Relaxed surfaces of Pd15P2 (R-3)

Miller indices refer to the conventional cell with roughly a = 7.1 Å, c = 17.1 Å. A slab's termination, or an adsorbate's site, needn't be the most stable one. Unless it was free, the lattice is the bulk crystal's, which may come from another functional.

A (20-25) slab (10 P and 75 Pd atoms), relaxed in r2SCAN:
85
Lattice="7.1613 0 0 -3.5807 15.4241 0 0 0 25.4862" pbc="T T F"
Pd 1.624 8.772 7.241
Pd 5.933 2.989 7.885
P -0.122 9.998 7.869
P 0.755 4.025 8.032
Pd 3.045 4.296 7.952
Pd -1.088 11.982 8.07
Pd 3.581 12.915 8.118
Pd 1.036 6.209 8.221
Pd 3.587 7.114 8.152
Pd -0.994 7.977 8.202
Pd 6.579 0.173 8.275
Pd 4.02 1.16 8.346
Pd 0.935 13.894 8.273
Pd 4.091 9.937 8.376
Pd 1.476 1.959 8.51
Pd 1.6 11.232 8.7
Pd 5.503 5.4 8.946
Pd -1.612 14.609 9.176
Pd 1.908 8.539 9.918
Pd -0.576 9.981 10.126
Pd 3.757 3.116 10.199
Pd 0.741 4.125 10.301
P 0.246 0.057 10.37
Pd 6.17 1.983 10.381
Pd 2.889 5.781 10.457
Pd -2.554 11.838 10.512
Pd 0.005 12.748 10.497
Pd 4.736 7.861 10.636
P 3.622 9.828 10.574
Pd 2.604 13.601 10.553
Pd 0.03 6.826 10.666
Pd 4.175 0.053 10.777
Pd 1.816 1.504 11.178
Pd 1.842 10.942 11.434
Pd 5.434 4.787 11.572
Pd -1.783 14.197 12.102
Pd 6.565 0.201 12.514
Pd 2.499 7.744 12.527
Pd 0.049 8.851 12.453
P 3.692 5.805 12.566
Pd 0 2.956 12.743
Pd 2.585 3.847 12.696
Pd 4.34 9.817 12.71
Pd 4.576 2.064 12.791
Pd -0.759 11.519 12.776
P 3.47 0.106 12.92
Pd 0.596 5.71 12.972
Pd 3.531 12.485 13.033
Pd 1.082 13.591 12.96
Pd 5.364 7.139 13.384
Pd 1.728 1.124 13.914
Pd 1.739 10.393 14.053
Pd 5.345 4.408 14.309
Pd 2.986 5.858 14.71
Pd -1.155 13.474 14.85
Pd 3.551 14.509 14.821
Pd 0.977 7.734 14.933
P -0.041 11.508 14.912
Pd 4.273 0.13 15.029
Pd 3.575 8.588 14.989
Pd -1.027 9.497 14.974
Pd 0.992 3.928 15.105
P -0.246 5.854 15.117
Pd 6.421 1.786 15.185
Pd 3.405 2.795 15.287
Pd 4.156 11.354 15.36
Pd 1.673 12.797 15.569
Pd 5.193 6.726 16.31
Pd 1.659 0.511 16.541
Pd 1.981 10.104 16.786
Pd 5.685 3.952 16.976
Pd 3.142 4.751 17.14
Pd -0.51 11.398 17.11
Pd 0.583 5.738 17.212
Pd 2.646 7.441 17.213
Pd -2.586 13.358 17.284
Pd -0.007 14.222 17.335
Pd 2.545 15.126 17.265
Pd 0 8.421 17.369
Pd 4.669 9.354 17.417
Pd 4.116 1.615 17.535
P 6.407 1.886 17.454
Pd 1.229 2.922 17.601
P 3.703 11.337 17.617
Pd 1.957 12.564 18.245

A (10-14) slab (6 P and 45 Pd atoms), relaxed in r2SCAN:
51
Lattice="7.1613 0 0 0 10.0571 0 0 0 24.4525" pbc="T T F"
Pd 2.23 2.883 7.394
Pd 1.821 5.759 7.458
Pd 6.986 4.01 7.77
Pd 4.411 4.617 7.759
Pd 6.196 6.802 7.899
Pd 5.355 1.705 8.05
P 3.784 6.829 8.038
Pd 4.635 8.886 8.533
Pd 0.038 9.719 8.617
Pd 2.676 0.53 8.954
P 3.63 2.591 9.107
Pd 1.963 7.873 9.135
Pd 0.57 2.229 9.627
Pd 2.459 4.413 9.767
Pd 0.1 5.53 9.905
Pd 4.354 6.373 10.185
Pd 5.343 3.619 10.262
Pd 5.475 0.696 10.647
Pd 6.44 8.047 10.637
Pd 3.627 8.913 11.132
Pd 3.037 2.065 11.27
Pd 1.166 9.964 11.313
Pd 1.844 6.747 11.612
P 7.116 1.786 11.762
Pd 0.988 3.771 12.042
Pd 3.581 4.674 12.226
Pd 6.174 5.578 12.411
P 0.045 7.563 12.69
Pd 5.317 2.602 12.84
Pd 5.996 9.442 13.14
Pd 4.124 7.284 13.182
Pd 3.534 0.436 13.32
Pd 0.721 1.302 13.816
Pd 1.686 8.653 13.805
Pd 1.818 5.73 14.191
Pd 2.807 2.976 14.267
Pd 7.062 3.819 14.548
Pd 4.702 4.935 14.686
Pd 6.591 7.12 14.826
Pd 5.198 1.476 15.318
P 3.532 6.758 15.345
Pd 4.486 8.819 15.499
Pd 7.123 9.687 15.836
Pd 2.526 0.463 15.919
P 3.378 2.52 16.414
Pd 1.806 7.644 16.403
Pd 0.965 2.547 16.554
Pd 2.751 4.732 16.694
Pd 0.176 5.339 16.683
Pd 5.341 3.59 16.995
Pd 4.932 6.466 17.058

A (10-11) slab (4 P and 30 Pd atoms), relaxed in r2SCAN with the first 13 atoms held:
34
Lattice="7.0612 0 0 -3.4297 6.1723 0 0 0 25.4897" pbc="T T F"
Pd -1.422 2.937 10.735
Pd 2.77 3.84 11.136
Pd -2.227 5.464 11.593
Pd 3.459 1.229 11.74
Pd 0.374 4.825 12.369
Pd 6.06 0.589 12.517
Pd 1.063 2.214 12.973
Pd 5.255 3.117 13.375
P 3.2 2.272 13.715
Pd 2.791 4.489 13.903
Pd -1.809 5.881 14.193
Pd 4.238 0.497 14.625
Pd 0.202 4.036 14.971
Pd 4.485 0.139 7.333
Pd 1.67 0.957 7.631
P 6.638 0.233 7.841
Pd -0.816 2.441 8.125
Pd 1.629 3.798 8.379
Pd 4.244 4.678 8.82
Pd 3.641 2.052 9.086
Pd -0.4 5.571 9.552
Pd 5.653 0.171 9.911
Pd 1.048 1.567 10.221
P 0.638 3.772 10.389
Pd -0.413 1.354 15.287
Pd 2.144 2.198 15.663
Pd 4.648 3.52 16.08
P -2.853 5.704 16.215
Pd 2.166 4.876 16.743
Pd -0.673 5.839 16.922
Pd 4.882 1.259 17.423
Pd 0.004 3.197 17.466
Pd 0.397 0.653 18.093
Pd 2.575 2.36 18.183

A (11-20) slab (6 P and 45 Pd atoms), relaxed in r2SCAN with the first 17 atoms held:
51
Lattice="7.0612 0 0 -0.2017 10.055 0 0 0 24.4513" pbc="T T F"
Pd 2.011 1.052 10.721
Pd 6.455 1.944 10.826
Pd 4.036 3.083 10.787
Pd 1.419 3.976 10.893
Pd 6.02 5.278 11.464
Pd 6.687 9.189 11.594
Pd 1.422 6.702 11.83
Pd 4.291 7.671 12.027
Pd 4.633 0.796 12.597
P 0.431 2.862 12.597
Pd 3.43 5.028 12.597
P 6.428 7.193 12.597
Pd 2.227 9.259 12.597
Pd 2.568 2.384 13.168
Pd 5.437 3.353 13.365
Pd 0.172 0.867 13.601
Pd 0.84 4.777 13.731
Pd 2.784 7.04 7.321
Pd 0.362 8.028 7.433
Pd 4.875 9.098 7.361
Pd 5.33 6.26 7.509
Pd 2.594 0.196 7.926
Pd 3.258 4.177 8.029
Pd 5.089 1.726 8.303
Pd 0.875 2.649 8.486
Pd 0.978 5.647 8.753
Pd 0.036 0.036 8.968
P 3.003 2.154 8.954
P 4.048 7.826 8.977
Pd 5.861 4.192 9.057
Pd 6.157 7.384 9.764
Pd 1.917 8.326 9.786
Pd 3.567 5.897 10.023
Pd 4.302 9.783 10.133
Pd 5.414 6.07 14.251
Pd 0.398 8.139 14.338
Pd 2.819 6.966 14.43
Pd 4.828 9.011 14.474
Pd 2.506 0.25 15.052
Pd 3.262 4.038 15.213
Pd 5.075 1.732 15.385
Pd 0.877 2.601 15.676
Pd 5.835 4.308 16.159
Pd 1.078 5.608 16.219
P 3.896 7.916 16.224
Pd 6.817 10.049 16.233
P 3.023 2.051 16.278
Pd 6.066 7.365 16.632
Pd 1.732 8.209 16.794
Pd 3.695 5.891 17.038
Pd 4.118 9.938 17.15

A (3-1-21) slab (10 P and 75 Pd atoms), relaxed in r2SCAN with the first 25 atoms held:
85
Lattice="7.0612 0 0 -3.228 15.5018 0 0 0 25.5075" pbc="T T F"
Pd -0.405 7.473 10.774
Pd -0.8 15.449 10.808
Pd 2.213 8.366 10.878
P 6.63 1.957 11.285
Pd 4.005 13.6 11.4
Pd 3.631 4.064 11.785
Pd 0.03 10.031 12.17
P 0.633 6.172 12.285
Pd 1.822 15.265 12.693
Pd 0.606 0.656 12.796
Pd 4.835 8.181 12.762
Pd 1.042 4.046 12.946
Pd 5.639 5.516 12.919
Pd -2.366 11.408 12.942
Pd -0.638 13.866 12.947
Pd 2.77 6.504 12.951
Pd 1.826 12.396 12.974
Pd 3.025 1.755 13.097
Pd 2.63 9.731 13.13
Pd 5.642 2.648 13.2
P -0.229 11.74 13.607
Pd 0.374 7.881 13.722
Pd 3.833 13.848 14.108
Pd 3.459 4.312 14.493
P 4.063 0.453 14.608
Pd 7.051 0.037 7.253
Pd 3.503 6.051 7.64
Pd 1.386 4.286 8.074
Pd -1.754 11.203 8.138
P 4.316 1.851 8.153
Pd 1.238 15.159 8.247
Pd 2.132 1.391 8.258
Pd 5.328 8.22 8.341
Pd 2.818 9.952 8.314
Pd 0.79 12.249 8.35
Pd 6.444 2.521 8.371
Pd 1.056 7.3 8.378
Pd -0.971 5.536 8.454
Pd 3.264 13.188 8.509
Pd -1.267 14.049 8.573
P 3.193 7.826 8.908
Pd 3.881 3.84 9.047
Pd 0.239 9.777 9.352
Pd 6.898 0.244 9.884
P 4.254 11.846 9.99
Pd 1.632 5.463 10.408
Pd 4.222 6.418 10.432
Pd 1.398 13.858 10.524
Pd 4.474 1.601 10.559
Pd 1.613 2.621 10.595
Pd 4.704 9.713 10.593
Pd 2.207 11.198 10.64
Pd -0.842 4.094 10.67
Pd -0.684 12.201 10.675
Pd -1.784 9.553 15.014
Pd 1.219 2.464 15.072
Pd 0.826 10.441 15.121
Pd 1.105 5.746 15.207
Pd 1.248 13.809 15.207
Pd 6.207 0.824 15.324
Pd 6.082 4.082 15.336
Pd 5.271 6.728 15.252
Pd 2.783 8.197 15.299
Pd -1.203 15.293 15.284
Pd 3.257 11.487 15.456
Pd -1.221 12.45 15.49
P 3.235 6.058 15.911
Pd 3.792 2.161 16.116
Pd 0.188 8.145 16.545
Pd 3.616 14.058 16.82
P 4.293 10.094 16.982
Pd 1.679 3.916 17.215
Pd 4.223 4.693 17.369
Pd 1.398 12.374 17.434
Pd 6.293 2.728 17.536
Pd -0.384 5.679 17.533
Pd -0.633 10.615 17.52
Pd 1.095 15.345 17.472
Pd 1.566 1.038 17.604
Pd 4.675 7.973 17.582
Pd 2.162 9.691 17.555
P 6.456 0.541 17.725
Pd 2.187 6.713 17.757
Pd -0.954 13.646 17.816
Pd 3.987 11.867 18.255

A (11-26) slab (10 P and 75 Pd atoms), relaxed in r2SCAN with the first 27 atoms held:
85
Lattice="10.0571 0 0 4.9577 11.3071 0 0 0 24.8754" pbc="T T F"
Pd 3.143 0.758 10.507
Pd 10.902 2.649 10.549
Pd 12.013 8.346 10.48
Pd 7.725 2.043 10.564
Pd 10.92 11.217 10.627
Pd 9.046 4.55 10.774
Pd 11.772 5.458 11.011
Pd 5.298 8.836 11.028
P 7.205 10.053 10.958
Pd 5.099 2.3 11.611
Pd 9.859 7.07 12.194
Pd 13.442 10.448 12.212
P 7.952 5.854 12.265
Pd 1.153 0.049 12.449
Pd 4.236 4.689 12.596
Pd 9.354 1.951 12.673
Pd 2.474 2.556 12.658
Pd 7.055 3.842 12.715
Pd 13.2 7.561 12.743
Pd 7.725 8.846 12.8
Pd 10.902 9.452 12.785
Pd 5.962 6.714 12.862
Pd 4.088 0.047 13.009
Pd 6.814 0.954 13.247
P 12.304 5.549 13.193
Pd 10.397 4.333 13.264
Pd 5.099 9.103 13.847
Pd 10.09 0.188 7.343
P 2.907 4.07 7.854
Pd 5.077 4.738 7.896
Pd 8.414 8.187 7.913
Pd 11.107 8.991 8.101
Pd 7.349 0.233 8.188
Pd 2.175 1.898 8.173
Pd 7.978 5.323 8.244
Pd 9.233 10.919 8.229
Pd 9.091 2.477 8.255
Pd 12.763 6.388 8.319
Pd 5.864 7.289 8.346
Pd 10.845 4.43 8.431
Pd 13.957 9.091 8.492
P 7.061 3.316 8.662
Pd 5.252 2.017 8.792
Pd 6.685 10.011 8.778
Pd 10.095 6.776 9.315
Pd 9.85 0.271 10.002
Pd 3.41 3.666 10.014
P 12.9 10.359 10
Pd 6.167 4.58 10.339
Pd 4.277 6.478 10.43
Pd 7.478 7.084 10.444
Pd 9.221 9.205 10.392
Pd 4.864 2.522 14.445
Pd 8.468 5.934 14.436
P 2.949 1.33 14.517
Pd 11.187 6.853 14.699
Pd 9.338 0.155 14.783
Pd 8.225 3.099 14.945
Pd 9.337 8.805 14.936
Pd 12.591 9.306 14.911
Pd 2.699 4.308 15.008
Pd 5.89 4.897 15.031
Pd 7.126 10.588 15.012
Pd 11.001 2.19 15.053
Pd 4.009 6.804 15.126
Pd 6.766 7.688 15.438
P 7.388 1.057 15.451
Pd 10.46 11.129 15.555
Pd 10.154 4.629 16.144
Pd 3.535 1.318 16.681
Pd 4.937 9.335 16.662
P 13.165 8.06 16.83
Pd 6.305 2.367 16.89
Pd 9.384 6.984 17.01
Pd 4.289 4.069 17.107
Pd 7.498 4.965 17.135
Pd 0.934 0.462 17.199
Pd 12.249 6.051 17.223
Pd 11.149 8.951 17.183
Pd 12.988 11.156 17.222
Pd 9.134 2.42 17.331
Pd 7.843 9.405 17.332
Pd 1.767 3.156 17.516
Pd 5.071 6.614 17.575
P 7.248 7.222 17.602

A (11-23) slab (8 P and 60 Pd atoms), relaxed in r2SCAN with the first 27 atoms held:
68
Lattice="7.0612 0 0 -3.4297 11.8603 0 0 0 26.1923" pbc="T T F"
Pd 1.042 4.454 10.883
Pd 1.203 1.794 10.972
Pd 4.238 7.838 11.169
P 3.2 9.83 11.25
Pd 3.803 0.855 11.334
Pd -1.806 10.734 11.369
Pd -1.422 5.389 12.018
Pd 3.459 3.407 12.053
P 0.633 6.292 12.137
Pd -0.405 8.285 12.218
Pd 6.06 2.469 12.415
Pd 2.791 11.669 12.504
Pd 2.77 5.978 12.812
Pd 2.213 8.759 12.981
Pd 0.202 10.748 13.211
Pd 1.62 0.877 13.442
Pd 1.063 3.659 13.611
Pd -2.388 9.828 13.919
Pd 4.835 7.168 14.008
Pd 4.238 1.351 14.205
P 3.2 3.344 14.285
Pd 5.255 4.248 14.405
Pd 0.374 6.229 14.37
Pd 0.03 8.781 15.089
Pd 2.209 10.763 15.053
P -2.797 11.666 15.173
Pd -0.405 1.799 15.253
Pd 6.872 0.025 7.21
Pd 5.046 1.999 7.517
Pd 4.55 4.732 7.707
Pd 0.962 10.876 7.971
Pd 1.253 8.207 8.068
P -0.359 4.529 8.237
Pd 0.561 2.5 8.254
Pd 1.696 5.402 8.284
Pd 3.822 7.307 8.415
Pd 1.88 0.048 8.898
Pd 3.402 9.867 9.014
P 3.946 0.877 9.091
Pd -1.054 9.109 9.144
Pd 3.009 2.923 9.24
Pd -0.786 6.407 9.44
Pd 6.14 0.603 9.81
Pd 5.641 3.439 9.966
Pd 3.633 5.369 10.209
Pd 1.669 7.33 10.467
Pd 1.035 10.092 10.612
Pd 2.67 7.886 15.439
Pd 2.81 5.191 15.554
Pd -0.626 11.407 15.791
Pd 2.167 2.308 15.956
Pd 0.216 4.267 16.209
Pd -1.788 6.193 16.446
Pd -2.287 9.051 16.661
Pd 4.633 3.239 16.976
Pd 0.823 6.73 17.151
Pd 4.919 0.55 17.255
P -0.065 8.788 17.343
Pd -2.968 11.618 17.408
Pd 2.028 9.607 17.529
Pd 0.022 2.329 18.008
Pd 2.146 4.242 18.141
Pd 3.272 7.108 18.082
P 4.212 5.102 18.194
Pd 2.602 1.453 18.352
Pd -0.472 10.68 18.399
Pd -0.697 4.918 18.71
Pd -1.227 7.646 18.865

A (21-31) slab (10 P and 75 Pd atoms), relaxed in r2SCAN:
85
Lattice="7.0612 0 0 3.228 15.5018 0 0 0 25.6599" pbc="T T F"
Pd 6.126 4.358 7.265
Pd 4.455 0.042 7.497
P 7.314 2.099 7.621
Pd 1.53 5.94 7.917
Pd 2.371 1.535 8.088
Pd 3.455 4.063 8.121
Pd 6.277 11.322 8.098
Pd 6.747 8.356 8.186
Pd 8.857 10.511 8.199
Pd 3.256 15.389 8.221
Pd 4.347 6.725 8.255
Pd 3.851 12.35 8.441
P 6.482 6.166 8.586
Pd 8.365 13.293 8.637
Pd 5.389 2.226 8.735
Pd 0.874 3.597 9.23
Pd 2.309 8.136 9.24
Pd 4.464 9.67 9.167
Pd 5.792 14.425 9.246
P 7.583 11.614 9.889
Pd 5.453 4.724 10.065
Pd 5.057 0.096 10.297
Pd 3.218 2.58 10.447
Pd 2.834 5.504 10.394
Pd 7.037 9.55 10.532
Pd 3.313 13.842 10.546
Pd 0.817 1.065 10.586
Pd 7.445 6.649 10.598
Pd 2.628 11.034 10.685
Pd 5.423 12.025 10.73
P 2.93 0.392 10.939
Pd 4.821 7.545 10.891
Pd 5.825 2.497 11.548
Pd 7.787 13.216 11.509
Pd 0.946 4.055 11.855
Pd 2.358 8.535 11.859
P 3.813 6.061 12.335
Pd 4.87 9.989 12.371
Pd 5.307 14.412 12.392
Pd 3.543 3.827 12.75
Pd 5.95 5.471 12.74
Pd 6.859 8.129 12.83
Pd 9.725 15.323 12.772
Pd 3.994 0.935 12.888
Pd 7.769 10.787 12.919
Pd 3.114 12.431 12.91
Pd 1.351 1.846 13.268
Pd 1.788 6.269 13.289
P 2.845 10.197 13.325
Pd 4.3 7.723 13.801
Pd 5.712 12.203 13.805
Pd 7.894 13.761 14.112
Pd 5.931 3.042 14.151
P 0.5 0.364 14.721
Pd 1.837 8.713 14.769
Pd 1.235 4.233 14.93
Pd 4.029 5.224 14.975
Pd 3.345 2.416 15.114
Pd 6.682 6.708 15.128
Pd 6.273 9.609 15.062
Pd 5.841 15.193 15.074
Pd 3.44 13.678 15.213
Pd 3.823 10.754 15.266
Pd 5.434 0.66 15.363
Pd 8.266 11.534 15.595
P 6.136 4.644 15.77
Pd 0.866 1.833 16.414
Pd 4.349 8.122 16.42
Pd 5.784 12.661 16.43
Pd 2.194 6.588 16.493
Pd 8.33 14.032 16.925
Pd 5.354 2.965 17.023
P 7.237 10.092 17.074
Pd 2.807 3.908 17.218
Pd 3.402 0.869 17.439
Pd 2.311 9.533 17.405
Pd 4.862 5.747 17.461
Pd 6.972 7.902 17.474
Pd 3.203 12.195 17.539
Pd 7.442 4.936 17.562
Pd 4.287 14.723 17.572
Pd 5.128 10.318 17.743
P 6.405 14.159 18.039
Pd 6.036 0.714 18.162
Pd 7.593 11.9 18.395
